Relaxed structures: Fm-3m GeTe(110) on Pnma LaScO3(001)

2 cells of GeTe(110) on 1 of LaScO3(001), with [001] along [100]; the film is strained by −2.7% and −3.9% in the plane and +4.6% along its normal. The learned potential PET-MAD placed the film on the substrate, for up to three pairs of terminations. DFT then relaxed up to 6 Å on each side of the interface, with the rest of the substrate held and the rest of the film rigid, and the same atoms of each slab alone.

The interface (22 Ge, 14 La, 42 O, 14 Sc and 22 Te atoms), relaxed in r2SCAN+rVV10:
114
Lattice="5.7861 0 0 0 8.0829 0 0 0 56" pbc="T T F"
O 2.027 0.126 6.758
O 2.025 3.919 6.754
O 0.11 6.065 7.198
La 2.761 6.067 7.497
La 3.05 2.028 7.571
Sc 0.2 4.091 7.654
Sc 0.201 8.038 7.656
O 5.535 2.023 7.797
O 4.121 4.442 8.763
O 4.125 7.679 8.766
O 1.122 4.363 9.39
O 1.125 7.756 9.386
O 2.673 2.022 9.867
La 5.508 6.062 10.34
Sc 2.917 4.045 10.426
Sc 2.918 8.081 10.426
La 0.252 2.023 10.49
O 3.098 6.063 10.986
O 4.594 0.462 11.6
O 4.593 3.58 11.6
O 1.713 0.427 12.101
O 1.713 3.614 12.101
O 0.188 6.062 12.693
La 3.147 2.021 13.195
Sc 0 0 13.257
Sc 0 4.041 13.257
La 2.639 6.062 13.319
O 5.598 2.021 13.821
O 4.073 4.469 14.414
O 4.073 7.655 14.414
O 1.18 4.469 14.937
O 1.18 7.655 14.937
O 2.705 2.021 15.529
La 5.532 6.062 16.031
Sc 2.893 0 16.093
Sc 2.893 4.041 16.093
La 0.254 2.021 16.156
O 3.081 6.062 16.657
O 4.606 0.427 17.25
O 4.606 3.614 17.25
O 1.713 0.427 17.773
O 1.713 3.614 17.773
O 0.188 6.062 18.365
Sc 0 0 18.93
La 3.147 2.021 18.867
Sc 0 4.041 18.93
La 2.639 6.062 18.992
O 5.598 2.021 19.494
O 4.073 4.469 20.086
O 4.073 7.655 20.086
O 1.214 4.427 20.596
O 1.214 7.697 20.596
O 2.75 2.021 21.259
La 5.535 6.062 21.678
Sc 2.915 0.005 21.773
La 0.262 2.02 21.831
Sc 2.915 4.037 21.773
O 3.012 6.062 22.317
O 4.772 0.181 22.724
O 4.772 3.86 22.724
O 1.82 0.413 23.567
O 1.821 3.628 23.567
O 0.289 6.062 24.115
Sc 5.73 0.025 24.474
Sc 5.73 4.016 24.474
La 2.651 6.062 24.616
O 5.372 2.02 24.684
La 2.975 2.021 24.893
O 4.021 4.364 25.587
O 4.021 7.76 25.587
Te 1.25 0.039 27.324
Te 1.25 4.004 27.324
Ge 4.208 0.051 27.453
Ge 4.208 3.992 27.453
Te 4.168 6.064 29.372
Ge 1.307 6.063 29.622
Ge 1.279 2.022 29.663
Te 4.171 2.022 29.791
Te 1.327 4.076 31.703
Te 1.327 8.05 31.703
Ge 4.211 0.059 31.886
Ge 4.213 3.984 31.885
Te 4.218 2.022 33.895
Te 4.218 6.063 33.895
Ge 1.306 2.021 34.157
Ge 1.306 6.062 34.157
Te 1.325 0.001 36.093
Te 1.325 4.042 36.093
Ge 4.199 0 36.355
Ge 4.199 4.042 36.355
Te 4.218 2.022 38.291
Te 4.218 6.063 38.291
Ge 1.306 2.021 38.553
Ge 1.306 6.062 38.553
Te 1.325 0.001 40.489
Te 1.325 4.042 40.489
Ge 4.199 0 40.751
Ge 4.199 4.042 40.751
Te 4.218 2.022 42.687
Te 4.218 6.063 42.687
Ge 1.306 2.021 42.949
Ge 1.306 6.062 42.949
Te 1.343 0.003 44.89
Ge 4.098 0.006 44.856
Te 1.343 4.044 44.89
Ge 4.098 4.047 44.856
Te 4.224 2.024 47.053
Te 4.224 6.065 47.053
Ge 1.244 2.035 47.421
Ge 1.244 6.077 47.421
Ge 4.049 0.005 48.999
Ge 4.049 4.047 48.999
Te 1.359 0.013 49.329
Te 1.359 4.055 49.329

The strained slab of Fm-3m GeTe(110) alone (22 Ge and 22 Te atoms), relaxed in r2SCAN+rVV10:
44
Lattice="5.7861 0 0 0 8.0829 0 0 0 35.84" pbc="T T F"
Te 1.471 0.003 6.953
Te 1.471 4.044 6.952
Ge 4.192 0.003 7.255
Ge 4.192 4.044 7.255
Ge 1.359 2.023 8.97
Ge 1.359 6.065 8.969
Te 4.306 2.023 9.137
Te 4.306 6.064 9.137
Te 1.312 0.002 11.247
Te 1.312 4.044 11.247
Ge 4.097 0.002 11.505
Ge 4.097 4.043 11.505
Te 4.171 2.022 13.408
Te 4.171 6.064 13.408
Ge 1.26 2.022 13.67
Ge 1.26 6.063 13.67
Te 1.278 0.002 15.606
Te 1.278 4.043 15.606
Ge 4.153 0.001 15.868
Ge 4.153 4.043 15.868
Te 4.171 2.022 17.804
Te 4.171 6.064 17.804
Ge 1.26 2.022 18.066
Ge 1.26 6.063 18.066
Te 1.278 0.002 20.002
Te 1.278 4.043 20.002
Ge 4.153 0.001 20.264
Ge 4.153 4.043 20.264
Te 4.171 2.022 22.2
Te 4.171 6.064 22.2
Ge 1.26 2.022 22.462
Ge 1.26 6.063 22.462
Te 1.296 0.004 24.403
Ge 4.051 0.006 24.369
Te 1.296 4.045 24.403
Ge 4.051 4.048 24.369
Te 4.178 2.025 26.566
Te 4.178 6.066 26.566
Ge 1.197 2.036 26.934
Ge 1.197 6.078 26.934
Ge 4.003 0.006 28.512
Ge 4.003 4.048 28.512
Te 1.312 0.014 28.842
Te 1.312 4.056 28.842

The interface (22 Ge, 14 La, 42 O, 14 Sc and 22 Te atoms), relaxed in r2SCAN+rVV10:
114
Lattice="5.7861 0 0 0 8.0829 0 0 0 56" pbc="T T F"
O 3.635 0.083 6.594
O 1.977 3.937 6.662
O 0.246 6.12 7.105
La 2.69 6.165 7.505
La 3.037 2.162 7.553
Sc 0.191 4.121 7.58
Sc 5.449 8.001 7.552
O 5.593 2.027 7.834
O 4.074 4.418 8.628
O 4.284 7.495 9.037
O 1.315 7.734 9.078
O 1.11 4.314 9.336
O 2.726 2.021 9.864
La 5.61 6.052 10.339
La 0.249 2.026 10.417
Sc 2.928 4.052 10.401
Sc 2.899 8.072 10.423
O 3.047 6.041 10.984
O 4.627 3.619 11.531
O 4.588 0.496 11.612
O 1.713 0.427 12.074
O 1.713 3.614 12.074
O 0.188 6.062 12.667
Sc 0 0 13.231
La 3.147 2.021 13.169
Sc 0 4.041 13.231
La 2.639 6.062 13.293
O 5.598 2.021 13.795
O 4.073 4.469 14.388
O 4.073 7.655 14.388
O 1.18 4.469 14.911
O 1.18 7.655 14.911
O 2.705 2.021 15.503
La 5.532 6.062 16.005
Sc 2.893 0 16.067
La 0.254 2.021 16.129
Sc 2.893 4.041 16.067
O 3.081 6.062 16.631
O 4.606 0.427 17.224
O 4.606 3.614 17.224
O 1.713 0.427 17.747
O 1.713 3.614 17.747
O 0.188 6.062 18.339
La 3.147 2.021 18.841
Sc 0 0 18.903
Sc 0 4.041 18.903
La 2.639 6.062 18.966
O 5.598 2.021 19.467
O 4.073 4.469 20.06
O 4.073 7.655 20.06
O 1.182 4.44 20.577
O 1.178 7.65 20.558
O 2.76 2.015 21.195
Sc 2.881 0.004 21.722
Sc 2.879 4.017 21.715
La 5.545 6.048 21.69
La 0.216 1.997 21.837
O 2.993 6.043 22.217
O 4.741 3.816 22.695
O 4.47 0.17 23.089
O 1.577 0.492 23.253
O 1.717 3.61 23.461
O 0.298 6.045 24.185
Sc 5.624 4.014 24.479
La 2.757 6.039 24.499
Sc 0.148 0.067 24.588
La 3.021 2.04 24.726
O 5.468 2.013 24.788
O 3.781 4.244 25.254
O 1.872 0.074 25.857
Te 4.75 6.948 27.412
Ge 1.76 7.208 27.459
Te 4.694 2.848 27.864
Ge 1.579 2.996 27.889
Ge 4.631 0.763 29.635
Te 1.822 0.851 29.638
Te 1.743 4.908 29.815
Ge 4.546 4.798 29.869
Te 4.576 2.809 31.895
Ge 1.626 2.954 32.032
Te 4.557 6.886 31.981
Ge 1.55 6.919 32.157
Te 1.637 0.835 34.053
Te 1.637 4.877 34.053
Ge 4.512 0.835 34.315
Ge 4.512 4.876 34.315
Te 4.53 2.856 36.251
Te 4.53 6.898 36.251
Ge 1.619 2.856 36.513
Ge 1.619 6.897 36.513
Te 1.637 0.835 38.449
Te 1.637 4.877 38.449
Ge 4.512 0.835 38.711
Ge 4.512 4.876 38.711
Te 4.53 2.856 40.647
Te 4.53 6.898 40.647
Ge 1.619 2.856 40.909
Ge 1.619 6.897 40.909
Te 1.637 0.835 42.845
Te 1.637 4.877 42.845
Ge 4.512 0.835 43.107
Ge 4.512 4.876 43.107
Ge 1.517 2.861 45.014
Te 4.548 2.858 45.048
Ge 1.517 6.902 45.014
Te 4.548 6.899 45.048
Te 1.644 0.837 47.211
Te 1.644 4.879 47.211
Ge 4.449 0.849 47.579
Ge 4.449 4.891 47.579
Ge 1.468 2.86 49.157
Ge 1.468 6.902 49.157
Te 4.564 2.868 49.487
Te 4.564 6.91 49.487
